Relaxed structures from a DFT study of a free-standing (010) film of 6 cation layers cut from non-polar orthorhombic (Pbcn) Hf0.5Zr0.5O2; indexed on a 4.9 × 5.7 × 5.2 Å cell, Hf and Zr in alternate planes, bare

They can include metastable forms, forms that only their symmetry keeps from distorting, and reference structures, such as a clean host or a free molecule. Many lattices were held, and may come from another functional. Learned potentials proposed many of the starting structures, and made any amorphous part.

A film (6 Hf, 24 O and 6 Zr atoms), relaxed in r2SCAN+rVV10:
36
Lattice="4.9491 0 0 0 5.2088 0 0 0 29.8" pbc="T T F"
O 1.198 0.099 6.987
O 3.747 2.463 6.987
Hf 4.947 3.885 7.716
Zr 2.473 1.282 8.039
O 1.331 2.869 8.726
O 3.611 4.9 8.724
O 1.318 0.282 9.772
O 3.625 2.279 9.772
Hf 2.472 3.886 10.332
Zr 4.947 1.282 10.965
O 1.134 2.949 11.515
O 3.811 4.821 11.513
O 1.119 0.336 12.618
O 3.824 2.226 12.618
Hf 4.945 3.886 13.126
Zr 2.471 1.283 13.824
O 1.335 2.963 14.337
O 3.604 4.809 14.334
O 1.355 0.345 15.461
O 3.586 2.22 15.461
Hf 2.471 3.888 15.957
Zr 4.947 1.286 16.661
O 1.134 2.965 17.174
O 3.811 4.812 17.17
O 1.111 0.344 18.295
O 3.83 2.228 18.293
Hf 4.944 3.891 18.812
Zr 2.469 1.29 19.471
O 1.324 2.937 20.012
O 3.614 4.849 20.008
O 1.332 0.287 21.106
O 3.61 2.294 21.104
Hf 2.472 3.896 21.72
Zr 4.947 1.294 22.151
O 1.223 2.75 22.813
O 3.722 5.044 22.81

A film (6 Hf, 24 O and 6 Zr atoms), relaxed in r2SCAN+rVV10:
36
Lattice="4.9491 0 0 0 5.2088 0 0 0 29.8" pbc="T T F"
O 1.209 0.122 6.977
O 3.757 2.482 6.977
Hf 0.008 3.906 7.703
Zr 2.482 1.302 8.031
O 1.343 2.893 8.714
O 3.623 4.92 8.714
O 1.332 0.306 9.765
O 3.635 2.298 9.765
Hf 2.484 3.907 10.323
Zr 0.009 1.302 10.96
O 1.145 2.972 11.506
O 3.824 4.84 11.506
O 1.132 0.359 12.614
O 3.838 2.245 12.615
Hf 0.01 3.907 13.12
Zr 2.484 1.302 13.822
O 1.351 2.985 14.332
O 3.62 4.829 14.332
O 1.37 0.366 15.46
O 3.601 2.24 15.459
Hf 2.485 3.907 15.956
Zr 0.011 1.303 16.66
O 1.149 2.982 17.174
O 3.822 4.832 17.173
O 1.128 0.356 18.29
O 3.843 2.25 18.291
Hf 0.01 3.908 18.815
Zr 2.484 1.304 19.464
O 1.323 2.933 20.017
O 3.646 4.883 20.017
O 1.346 0.296 21.097
O 3.623 2.311 21.098
Zr 2.484 3.908 21.764
Hf 0.01 1.303 22.11
O 1.213 2.733 22.823
O 3.757 5.082 22.823
